Relaxed point defects in LaTaO4 (I41/a)

Each is one defect in a periodic cell, named by the atoms that it adds and removes. Nearby atoms may have rearranged, and its site needn't be the most stable one. Unless it was free, the lattice is the bulk crystal's, which may come from another functional.

Zr in place of one La atom (La9O40Ta10Zr, charge -1), loosely relaxed in r2SCAN:
60
Lattice="-8.1125 -2.7042 5.8033 -8.1125 -2.7042 -5.8033 2.7042 -8.1125 5.8033" pbc="T T T"
O -7.248 -2.641 -3.307
O -6.426 -5.445 -2.598
O -4.623 -2.743 -2.322
La -8.107 -3.976 -1.403
O -6.674 -7.569 -0.619
O -4.081 -5.958 -0.627
O -9.457 -5.784 -0.415
O -9.534 -8.485 0.428
O -6.744 -4.87 0.423
O -6.738 -10.279 0.521
O -4.009 -8.554 0.486
O -12.081 -4.937 0.453
O -4.083 -3.197 0.477
Ta -10.784 -9.551 1.377
La -13.548 -6.747 1.439
La -8.046 -6.741 1.415
Ta -10.775 -4.006 1.449
Ta -5.351 -9.425 1.454
La -2.676 -6.711 1.473
Ta -5.449 -4.019 1.481
La -2.627 -1.418 1.495
O -6.222 -8.083 2.426
O -9.954 -5.403 2.397
O -4.542 -5.383 2.416
O -0.804 -2.824 2.352
O -9.921 -10.781 2.473
O -11.769 -8.356 2.465
O -6.237 -2.677 2.481
O -7.2 -5.284 3.25
O -8.906 -8.136 3.396
O -3.587 -8.144 3.387
O -1.862 -5.405 3.437
O -3.519 -2.778 3.398
O -7.272 -10.708 3.483
Ta -13.491 -9.477 4.084
La -10.81 -12.166 4.346
Ta -2.749 -9.455 4.436
La -10.79 -6.771 4.351
La 0.042 -6.836 4.368
La -5.414 -6.705 4.363
Ta -2.656 -4.062 4.446
Ta -8.068 -4.042 4.377
Ta -8.104 -9.398 4.528
O -9.576 -4.803 5.225
O -9.427 -10.363 5.446
O -4.117 -10.234 5.446
O -4.027 -4.944 5.404
O -6.825 -3.038 5.404
O -6.701 -8.507 5.48
O -1.506 -8.504 5.506
O -6.976 -5.613 5.964
O -9.25 -7.673 6.164
O -6.794 -11.051 6.347
O -4.094 -7.723 6.307
Ta -7.857 -6.821 7.204
Zr -5.582 -9.096 7.275
O -7.422 -8.474 8.179
O -9.049 -10.985 8.366
O -6.197 -10.837 9.137
O -4.64 -8.326 9.051

Zr in place of one La atom (La9O40Ta10Zr, charge -3), loosely relaxed in r2SCAN:
60
Lattice="-8.1125 -2.7042 5.8033 -8.1125 -2.7042 -5.8033 2.7042 -8.1125 5.8033" pbc="T T T"
O -7.351 -2.731 -3.356
O -6.568 -5.486 -2.704
O -4.644 -2.644 -2.307
La -8.174 -4.019 -1.395
O -6.604 -7.554 -0.699
O -4.158 -5.949 -0.551
O -9.376 -5.865 -0.416
O -3.983 -8.649 0.432
O -9.871 -8.369 0.388
O -6.822 -4.899 0.443
O -6.743 -10.225 0.493
O -12.069 -4.881 0.636
O -4.07 -3.258 0.56
La -8.177 -6.868 1.415
La -2.765 -6.719 1.423
Ta -5.334 -9.409 1.456
La -13.553 -6.696 1.501
Ta -5.522 -4.037 1.469
La -2.722 -1.325 1.495
Ta -11.254 -9.708 1.621
Ta -10.75 -3.969 1.608
O -9.904 -10.837 2.396
O -6.253 -8.048 2.356
O -4.607 -5.383 2.418
O -0.931 -2.727 2.394
O -6.277 -2.604 2.403
O -9.945 -5.455 2.483
O -11.901 -8.121 2.684
O -3.684 -8.299 3.115
O -7.226 -5.288 3.245
O -12.445 -10.966 3.315
O -1.832 -5.419 3.403
O -7.285 -10.667 3.468
O -8.823 -8.079 3.57
O -3.448 -2.884 3.623
Ta -13.425 -9.428 3.942
La -5.428 -6.734 4.317
La 0.1 -6.729 4.317
La -10.667 -12.242 4.372
Ta -2.769 -9.314 4.439
La -10.866 -6.759 4.401
Ta -8.134 -4.101 4.376
Ta -8.038 -9.409 4.623
Ta -2.618 -4.271 4.66
O -1.209 -8.638 5.263
O -9.527 -4.908 5.345
O -6.853 -3.095 5.322
O -9.525 -10.278 5.381
O -4.247 -4.923 5.425
O -4.01 -10.328 5.479
O -6.546 -8.567 5.491
O -3.721 -7.771 5.647
O -6.999 -5.693 6.046
O -6.969 -11.217 6.179
O -9.194 -7.701 6.354
Zr -4.994 -8.94 7.129
Ta -7.941 -6.679 7.339
O -6.946 -8.095 8.206
O -9.045 -10.747 8.291
O -6.405 -11.019 9.112

Zr in place of one La atom (La9O40Ta10Zr, charge -2, atomic moments summing to 0.7 μB), loosely relaxed in r2SCAN:
60
Lattice="-8.1125 -2.7042 5.8033 -8.1125 -2.7042 -5.8033 2.7042 -8.1125 5.8033" pbc="T T T"
O -7.258 -2.566 -3.287
O -4.539 -2.674 -2.371
O -6.24 -5.037 -2.339
Ta -5.506 -6.727 -1.807
La -8.129 -3.925 -1.391
O -4.062 -6.022 -0.718
O -6.741 -7.534 -0.644
O -9.486 -5.777 -0.425
O -9.499 -8.497 0.396
O -12.093 -4.954 0.44
O -6.734 -10.292 0.492
O -4.001 -8.565 0.491
O -6.803 -4.857 0.498
O -4.054 -3.203 0.464
Ta -10.787 -9.543 1.325
Ta -5.369 -9.401 1.436
La -8.083 -6.732 1.417
La -2.688 -6.696 1.428
La -13.544 -6.743 1.465
Ta -10.811 -4.028 1.464
Ta -5.467 -3.969 1.452
La -2.639 -1.377 1.509
O -9.963 -10.779 2.437
O -11.723 -8.316 2.395
O -6.223 -8.029 2.37
O -9.977 -5.426 2.398
O -4.573 -5.322 2.409
O -0.803 -2.777 2.393
O -6.281 -2.621 2.43
O -7.246 -5.317 3.33
O -8.901 -8.135 3.427
O -3.595 -8.084 3.392
O -1.819 -5.344 3.363
O -3.554 -2.742 3.378
O -7.329 -10.649 3.542
La -10.851 -12.126 4.341
La 0.053 -6.795 4.304
Ta -2.71 -9.419 4.38
La -10.823 -6.818 4.356
La -5.417 -6.691 4.356
Ta -2.656 -4.032 4.395
Ta -8.097 -4.08 4.455
Ta -8.131 -9.336 4.64
O -9.587 -4.872 5.296
O -4.012 -10.266 5.427
O -6.574 -8.539 5.432
O -3.983 -4.955 5.366
O -6.822 -3.053 5.418
O -9.444 -10.425 5.469
O -1.492 -8.48 5.485
O -6.913 -5.647 6.082
O -9.187 -7.824 6.164
O -4.119 -7.723 6.302
O -6.782 -11.1 6.393
Zr -5.571 -9.141 7.308
Ta -7.83 -6.837 7.34
O -7.462 -8.775 7.948
O -9.102 -11.017 8.386
O -4.706 -8.358 9.08
O -6.224 -10.91 9.19

Zr in place of one La atom (La9O40Ta10Zr, atomic moments summing to 0.8 μB), loosely relaxed in r2SCAN:
60
Lattice="-8.1125 -2.7042 5.8033 -8.1125 -2.7042 -5.8033 2.7042 -8.1125 5.8033" pbc="T T T"
O -7.253 -2.674 -3.353
O -6.332 -5.514 -2.542
O -4.635 -2.712 -2.345
Ta -5.401 -6.816 -1.553
La -8.089 -4.024 -1.421
O -4.04 -5.98 -0.566
O -6.713 -7.625 -0.488
O -9.545 -5.814 -0.438
O -6.731 -10.319 0.44
O -9.499 -8.563 0.432
O -4.079 -8.597 0.444
O -12.132 -4.941 0.426
O -6.682 -4.923 0.434
O -4.138 -3.195 0.465
Ta -10.834 -9.504 1.383
Ta -5.407 -9.457 1.448
La -8.112 -6.758 1.44
La -13.517 -6.743 1.44
Ta -10.793 -4.003 1.38
La -2.708 -6.75 1.454
Ta -5.451 -4.028 1.519
La -2.697 -1.35 1.453
O -11.678 -8.192 2.43
O -9.962 -5.322 2.43
O -6.364 -2.624 2.39
O -9.933 -10.733 2.467
O -6.271 -8.132 2.454
O -4.509 -5.367 2.47
O -0.902 -2.742 2.475
O -12.724 -10.899 3.237
O -7.187 -5.281 3.264
O -1.766 -5.331 3.335
O -3.648 -2.776 3.326
O -7.237 -10.765 3.378
O -3.578 -8.152 3.377
O -8.894 -8.087 3.451
La -10.839 -12.141 4.316
La 0.027 -6.772 4.314
Ta -8.116 -3.984 4.259
Ta -2.704 -4.048 4.342
Ta -2.767 -9.463 4.444
Ta -8.048 -9.447 4.435
La -10.819 -6.751 4.351
La -5.424 -6.776 4.383
O -9.477 -4.827 5.243
O -6.802 -3.173 5.32
O -9.344 -10.377 5.432
O -1.46 -8.538 5.432
O -3.979 -4.98 5.362
O -4.148 -10.249 5.456
O -6.672 -8.665 5.452
O -6.835 -5.873 6.234
O -6.684 -11.207 6.312
O -4.113 -7.715 6.3
O -9.379 -7.611 6.267
Zr -5.404 -9.46 7.25
Ta -8.066 -6.773 7.318
O -7.151 -8.17 8.195
O -8.985 -10.884 8.266
O -6.197 -10.719 9.047

Zr in place of one La atom (La23O96Ta24Zr, charge +1), loosely relaxed in r2SCAN:
144
Lattice="8.1125 8.1125 5.8033 8.1125 -8.1125 -5.8033 -5.4083 5.4083 -11.6066" pbc="T T T"
Ta 2.704 -1.357 -15.955
O 3.576 -2.653 -14.92
O 1.838 -0.045 -14.932
O 4.547 -0.023 -13.984
La 2.678 1.335 -13.041
Ta 5.336 -1.359 -12.949
O -1.362 3.208 -12.092
O 6.614 -0.405 -11.956
O 4.11 3.075 -11.999
O 3.935 -2.142 -11.938
O 1.476 -0.549 -11.941
O 6.608 -3.138 -11.182
O 1.249 2.231 -11.19
O 6.677 2.238 -11.151
O -1.331 5.904 -11.154
O 4.077 5.858 -11.186
O 9.486 5.88 -11.142
O 3.912 0.316 -11.011
Zr 2.7 -1.347 -10.158
Ta 5.347 1.297 -10.199
La -2.699 4.065 -10.155
La 2.67 4.055 -10.168
Ta 5.423 6.709 -10.181
Ta 0.001 6.782 -10.171
Ta 5.35 -3.998 -10.101
La 8.091 -1.32 -10.136
Ta 0.05 1.299 -10.113
La 8.112 4.047 -10.133
O 4.354 -2.566 -9.299
O 1.039 -0.134 -9.306
O -0.904 2.622 -9.162
O 0.829 5.439 -9.156
O 4.575 8.043 -9.18
O 6.301 -5.319 -9.145
O 6.263 0.078 -9.134
O 4.48 2.557 -9.124
O 9.957 2.687 -9.126
O 6.241 5.381 -9.147
O -0.852 8.098 -9.148
O 3.491 -0.118 -8.373
O 1.737 2.562 -8.361
O 7.103 -2.759 -8.318
O 8.996 0.095 -8.23
O 7.259 2.691 -8.206
O 3.53 5.397 -8.248
O 8.983 5.447 -8.187
O -1.894 5.457 -8.171
O 7.3 8.033 -8.183
O 1.856 8.066 -8.25
Ta 2.705 1.289 -7.372
Ta 8.071 -4.033 -7.292
La 5.369 -1.331 -7.272
La -0.036 4.058 -7.255
La 5.436 9.445 -7.259
Ta 8.123 1.391 -7.185
La 5.399 4.027 -7.249
La 10.846 4.081 -7.224
Ta 2.7 6.74 -7.233
La 0.002 9.47 -7.246
Ta 8.186 6.762 -7.135
O 4.031 -3.213 -6.33
O 9.37 -3.155 -6.26
O 1.386 0.496 -6.322
O -1.365 2.206 -6.294
O 3.996 2.169 -6.339
O 4.066 7.593 -6.263
O 6.819 -4.947 -6.246
O 6.789 0.472 -6.24
O 9.407 2.349 -6.162
O 1.347 5.904 -6.232
O 1.396 11.285 -6.248
O 6.908 5.793 -6.149
O 6.78 -2.234 -5.375
O 3.994 -0.487 -5.384
O 9.414 -0.428 -5.369
O 6.831 3.158 -5.35
O 12.245 3.193 -5.36
O 3.982 4.915 -5.354
O 6.913 8.538 -5.392
O 4.035 10.322 -5.351
O 9.444 -5.886 -5.331
O 1.339 3.222 -5.35
O 1.409 8.59 -5.334
O 9.592 5.108 -5.212
La 5.407 -4.076 -4.359
Ta 8.101 -1.35 -4.375
La -0.011 1.362 -4.368
La 5.386 1.361 -4.36
La 10.842 1.354 -4.351
Ta 8.163 4.11 -4.406
La 5.415 6.739 -4.351
La 10.807 -4.056 -4.338
Ta 2.703 -1.357 -4.344
Ta 2.653 4.075 -4.328
Ta 2.719 9.475 -4.321
O 3.587 -2.703 -3.379
O 1.809 -0.035 -3.357
O 7.238 -0.034 -3.358
O 12.673 -0.013 -3.371
O 3.536 2.728 -3.375
O 8.99 -2.64 -3.342
O 9.031 2.857 -3.322
O 7.237 5.31 -3.326
O 1.766 5.394 -3.31
O 3.624 8.156 -3.327
O 11.767 2.844 -2.552
O 10.017 5.529 -2.569
O 6.282 -2.674 -2.465
O 4.514 -0.055 -2.488
O 0.874 2.766 -2.461
O 4.523 5.36 -2.468
O 6.401 8.167 -2.537
O 4.537 10.785 -2.46
O 11.709 -2.642 -2.446
O 9.967 -0.034 -2.423
O 6.236 2.7 -2.428
Ta 10.808 4.123 -1.566
Ta 5.399 -1.356 -1.465
La 2.687 1.354 -1.453
La 8.111 1.37 -1.467
La 13.53 1.353 -1.452
La 8.143 6.745 -1.475
Ta 5.448 9.451 -1.51
Ta 10.803 -1.374 -1.41
Ta 5.412 4.057 -1.44
La 2.706 6.766 -1.442
O 9.541 3.22 -0.521
O 4.134 8.599 -0.474
O 1.291 -0.47 -0.43
O 6.712 -0.469 -0.449
O 12.115 -0.474 -0.423
O 4.09 3.187 -0.431
O 6.739 4.937 -0.444
O 6.748 2.24 0.441
O 4.098 5.884 0.447
O 9.525 5.887 0.412
O 6.737 7.633 0.423
O 12.179 2.181 0.468
La 8.146 4.049 1.444
Ta 5.429 6.76 1.443
O 6.31 5.451 2.464
O 9.022 5.448 3.336
O 7.236 8.082 3.349
Ta 8.115 6.753 4.341

Zr in place of one La atom (La9O40Ta10Zr, atomic moments summing to 0.8 μB), loosely relaxed in HSE06:
60
Lattice="-8.1125 -2.7042 5.8033 -8.1125 -2.7042 -5.8033 2.7042 -8.1125 5.8033" pbc="T T T"
O -7.26 -2.676 -3.359
O -6.32 -5.505 -2.529
O -4.64 -2.712 -2.338
Ta -5.4 -6.812 -1.551
La -8.097 -4.026 -1.42
O -4.039 -5.984 -0.571
O -6.712 -7.615 -0.493
O -9.539 -5.828 -0.448
O -6.733 -10.309 0.448
O -9.496 -8.573 0.439
O -12.135 -4.931 0.433
O -6.687 -4.916 0.442
O -4.078 -8.606 0.452
O -4.136 -3.203 0.473
Ta -10.831 -9.5 1.386
Ta -5.407 -9.458 1.449
La -8.116 -6.759 1.44
La -13.516 -6.742 1.438
Ta -10.796 -4.005 1.379
La -2.71 -6.753 1.453
Ta -5.45 -4.031 1.518
La -2.694 -1.345 1.454
O -11.669 -8.187 2.422
O -6.262 -8.129 2.446
O -9.971 -5.323 2.421
O -6.352 -2.635 2.394
O -9.942 -10.738 2.458
O -4.518 -5.369 2.461
O -0.89 -2.737 2.464
O -12.727 -10.897 3.251
O -7.2 -5.291 3.274
O -1.779 -5.335 3.341
O -3.634 -2.771 3.333
O -7.245 -10.765 3.384
O -3.568 -8.152 3.383
O -8.885 -8.087 3.459
La -10.839 -12.145 4.316
La -10.815 -6.753 4.346
La 0.026 -6.769 4.317
Ta -8.117 -3.989 4.262
Ta -2.703 -4.048 4.343
Ta -2.764 -9.462 4.442
Ta -8.052 -9.449 4.434
La -5.421 -6.776 4.383
O -9.479 -4.822 5.237
O -6.802 -3.184 5.313
O -9.352 -10.366 5.422
O -4.145 -10.247 5.442
O -6.674 -8.666 5.439
O -1.454 -8.55 5.423
O -3.983 -4.97 5.353
O -6.83 -5.881 6.243
O -6.694 -11.22 6.307
O -4.103 -7.7 6.297
O -9.382 -7.602 6.276
Zr -5.405 -9.459 7.25
Ta -8.066 -6.77 7.315
O -7.166 -8.16 8.2
O -8.977 -10.879 8.257
O -6.196 -10.723 9.062

Zr in place of one La atom (La9O40Ta10Zr, charge -1), loosely relaxed in HSE06:
60
Lattice="-8.1125 -2.7042 5.8033 -8.1125 -2.7042 -5.8033 2.7042 -8.1125 5.8033" pbc="T T T"
O -7.26 -2.639 -3.312
O -6.342 -5.417 -2.526
O -4.6 -2.729 -2.355
Ta -5.376 -6.74 -1.628
La -8.115 -3.971 -1.386
O -6.681 -7.573 -0.594
O -4.071 -5.937 -0.561
O -9.444 -5.819 -0.409
O -6.754 -4.882 0.435
O -6.738 -10.278 0.525
O -4.032 -8.556 0.467
O -9.539 -8.534 0.453
O -12.091 -4.92 0.455
O -4.042 -3.22 0.49
Ta -10.814 -9.528 1.41
La -13.552 -6.738 1.44
La -8.062 -6.743 1.433
Ta -5.358 -9.425 1.452
La -2.669 -6.722 1.473
Ta -10.784 -4.017 1.454
Ta -5.428 -4.036 1.459
La -2.628 -1.416 1.494
O -6.225 -8.087 2.414
O -9.962 -5.408 2.395
O -4.551 -5.394 2.405
O -0.739 -2.83 2.367
O -9.951 -10.79 2.456
O -11.738 -8.298 2.483
O -6.161 -2.752 2.538
O -7.241 -5.319 3.28
O -8.919 -8.152 3.377
O -3.587 -8.143 3.371
O -3.462 -2.747 3.412
O -7.294 -10.724 3.465
O -1.883 -5.417 3.45
La -10.813 -12.179 4.34
La -5.41 -6.691 4.344
Ta -2.736 -9.458 4.399
La -10.786 -6.755 4.351
La 0.028 -6.848 4.376
Ta -8.064 -4.056 4.402
Ta -2.653 -4.06 4.447
Ta -8.125 -9.413 4.495
O -9.554 -4.826 5.261
O -9.468 -10.346 5.399
O -4.062 -10.268 5.414
O -6.708 -8.523 5.419
O -4.032 -4.914 5.399
O -6.817 -3.046 5.411
O -1.469 -8.556 5.459
O -6.952 -5.613 5.973
O -9.251 -7.686 6.136
O -6.837 -11.081 6.318
O -4.098 -7.687 6.286
Ta -7.874 -6.827 7.162
Zr -5.656 -8.957 7.257
O -7.471 -8.482 8.158
O -9.046 -10.968 8.345
O -4.662 -8.22 9.01
O -6.213 -10.858 9.196

Zr in place of one La atom (La9O40Ta10Zr, charge -2, atomic moments summing to 0.7 μB), loosely relaxed in HSE06:
60
Lattice="-8.1125 -2.7042 5.8033 -8.1125 -2.7042 -5.8033 2.7042 -8.1125 5.8033" pbc="T T T"
O -7.268 -2.576 -3.29
O -4.551 -2.675 -2.362
O -6.222 -5.044 -2.337
Ta -5.501 -6.726 -1.805
La -8.118 -3.933 -1.384
O -6.759 -7.511 -0.677
O -4.048 -6.045 -0.738
O -9.479 -5.792 -0.435
O -9.493 -8.515 0.412
O -12.09 -4.946 0.445
O -6.735 -10.275 0.501
O -4.006 -8.582 0.499
O -6.802 -4.855 0.509
O -4.054 -3.219 0.468
Ta -10.789 -9.542 1.328
Ta -5.371 -9.401 1.448
La -8.09 -6.728 1.42
La -2.688 -6.707 1.423
La -13.547 -6.74 1.461
Ta -10.807 -4.028 1.462
Ta -5.467 -3.969 1.457
La -2.634 -1.385 1.504
O -9.97 -10.779 2.43
O -11.709 -8.307 2.386
O -6.218 -8.022 2.363
O -9.982 -5.423 2.392
O -4.577 -5.322 2.405
O -0.785 -2.763 2.373
O -6.264 -2.622 2.432
O -7.252 -5.319 3.34
O -8.89 -8.136 3.443
O -3.591 -8.088 3.4
O -1.828 -5.346 3.368
O -3.538 -2.737 3.379
O -7.327 -10.643 3.552
La -10.851 -12.126 4.341
La 0.043 -6.802 4.307
Ta -2.714 -9.423 4.381
La -10.824 -6.82 4.356
La -5.416 -6.687 4.358
Ta -2.657 -4.032 4.393
Ta -8.096 -4.081 4.458
Ta -8.132 -9.342 4.643
O -9.587 -4.861 5.292
O -4.015 -10.263 5.416
O -6.592 -8.526 5.444
O -3.983 -4.944 5.357
O -6.813 -3.065 5.41
O -9.446 -10.419 5.463
O -1.488 -8.495 5.475
O -6.892 -5.646 6.086
O -9.234 -7.83 6.163
O -4.118 -7.713 6.302
O -6.783 -11.111 6.394
Zr -5.59 -9.094 7.328
Ta -7.844 -6.846 7.311
O -7.471 -8.776 7.946
O -9.088 -11.016 8.382
O -4.705 -8.355 9.082
O -6.218 -10.902 9.213

Zr in place of one La atom (La9O40Ta10Zr, charge -3), loosely relaxed in HSE06:
60
Lattice="-8.1125 -2.7042 5.8033 -8.1125 -2.7042 -5.8033 2.7042 -8.1125 5.8033" pbc="T T T"
O -7.357 -2.726 -3.364
O -6.546 -5.466 -2.695
O -4.66 -2.642 -2.293
La -8.17 -4.02 -1.393
O -6.591 -7.548 -0.731
O -4.155 -5.948 -0.569
O -9.37 -5.873 -0.416
O -3.983 -8.654 0.439
O -9.862 -8.363 0.39
O -6.746 -10.213 0.494
O -6.823 -4.887 0.452
O -12.083 -4.874 0.646
O -4.067 -3.261 0.562
La -8.179 -6.865 1.412
La -2.764 -6.726 1.421
Ta -5.337 -9.41 1.453
La -13.557 -6.708 1.502
Ta -5.514 -4.041 1.465
La -2.722 -1.325 1.495
Ta -11.263 -9.722 1.633
Ta -10.759 -3.972 1.601
O -6.246 -8.05 2.349
O -9.913 -10.858 2.395
O -4.615 -5.39 2.408
O -0.917 -2.714 2.395
O -6.261 -2.619 2.406
O -9.957 -5.448 2.482
O -11.894 -8.124 2.683
O -3.67 -8.29 3.129
O -12.435 -10.964 3.306
O -7.24 -5.299 3.263
O -1.836 -5.421 3.408
O -7.29 -10.675 3.468
O -8.823 -8.089 3.567
O -3.437 -2.891 3.641
Ta -13.415 -9.423 3.927
La -5.43 -6.731 4.319
La 0.093 -6.724 4.317
La -10.668 -12.252 4.374
Ta -2.774 -9.313 4.447
La -10.872 -6.757 4.401
Ta -8.141 -4.094 4.368
Ta -8.038 -9.416 4.61
Ta -2.611 -4.277 4.666
O -1.22 -8.636 5.264
O -9.52 -4.902 5.342
O -6.857 -3.111 5.317
O -9.523 -10.27 5.376
O -4.238 -4.922 5.425
O -4.015 -10.318 5.48
O -6.557 -8.576 5.478
O -3.731 -7.769 5.658
O -6.978 -5.718 6.069
O -6.979 -11.242 6.169
O -9.213 -7.678 6.364
Zr -4.988 -8.92 7.127
Ta -7.952 -6.677 7.34
O -6.949 -8.076 8.201
O -9.027 -10.739 8.281
O -6.404 -11.009 9.121
